Relaxed surfaces of LiIrAl2 (Fm-3m)

Miller indices refer to the conventional cell with roughly a = 6.0 Å. A slab's termination, or an adsorbate's site, needn't be the most stable one. Unless it was free, the lattice is the bulk crystal's, which may come from another functional.

A (110) slab (8 Al, 4 Ir and 4 Li atoms), relaxed in RPBE:
16
Lattice="4.2988 0 0 0 6.0794 0 0 0 20.7682" pbc="T T F"
Li 0 0 6.734
Al 2.149 1.646 7.246
Al 2.149 4.433 7.246
Ir 0 3.04 7.273
Ir 2.149 0 9.315
Al 0 1.513 9.257
Al 0 4.566 9.257
Li 2.149 3.04 9.445
Li 0 0 11.323
Al 2.149 1.526 11.511
Ir 0 3.04 11.454
Al 2.149 4.553 11.511
Ir 2.149 0 13.495
Al 0 1.393 13.522
Al 0 4.686 13.522
Li 2.149 3.04 14.034

A (110) slab with CO added as an adsorbate (16 Al, 1 C, 8 Ir, 8 Li and 1 O atoms), relaxed in RPBE with the first 16 atoms held:
34
Lattice="4.2988 6.0794 0 -4.2988 6.0794 0 0 0 20.7682" pbc="T T F"
Li 0 0 5.484
Li 0 6.079 5.484
Ir 0 3.04 6.023
Al -2.149 4.433 5.996
Al 2.149 4.433 5.996
Al -2.149 7.726 5.996
Al 2.149 7.726 5.996
Ir 0 9.119 6.023
Al 0 1.513 8.007
Al 0 4.566 8.007
Al 0 7.593 8.007
Al 0 10.646 8.007
Ir -2.149 6.079 8.065
Ir 2.149 6.079 8.065
Li -2.149 3.04 8.195
Li 2.149 3.04 8.195
Li -4.296 6.079 10.077
Li -0.006 6.079 10.078
Ir -0.001 3.04 10.187
Ir -0.001 9.119 10.187
Al -2.151 4.534 10.262
Al 2.148 4.561 10.32
Al -2.151 7.625 10.263
Al 2.148 7.598 10.32
Ir -2.153 6.079 12.215
Al 0.014 1.413 12.255
Al -0.022 4.666 12.255
Al -0.022 7.492 12.256
Al 0.015 10.746 12.255
Ir 2.146 6.079 12.512
Li 2.145 3.06 12.899
Li 2.145 9.098 12.9
C 2.146 6.078 14.413
O 2.146 6.077 15.58

A (110) slab with CO added as an adsorbate (16 Al, 1 C, 8 Ir, 8 Li and 1 O atoms), relaxed in RPBE with the first 16 atoms held:
34
Lattice="4.2988 6.0794 0 -4.2988 6.0794 0 0 0 20.7682" pbc="T T F"
Li 0 0 5.484
Li 0 6.079 5.484
Ir 0 3.04 6.023
Al -2.149 4.433 5.996
Al 2.149 4.433 5.996
Al -2.149 7.726 5.996
Al 2.149 7.726 5.996
Ir 0 9.119 6.023
Al 0 1.513 8.007
Al 0 4.566 8.007
Al 0 7.593 8.007
Al 0 10.646 8.007
Ir -2.149 6.079 8.065
Ir 2.149 6.079 8.065
Li -2.149 3.04 8.195
Li 2.149 3.04 8.195
Li -0.002 0.013 10.095
Li -0.001 6.092 10.095
Ir 0.01 3.039 10.158
Ir -0.013 9.118 10.158
Al -2.151 4.528 10.331
Al 2.148 4.545 10.266
Al -2.151 7.605 10.338
Al 2.148 7.654 10.327
Al 0.033 4.619 12.226
Al -0.037 10.697 12.226
Al -0.029 1.435 12.284
Ir 2.148 6.072 12.26
Al 0.025 7.514 12.284
Ir -2.152 6.005 12.472
Li -2.152 9.072 12.999
C -2.153 4.978 14.036
Li 2.147 8.346 14.139
O -2.154 4.15 14.91
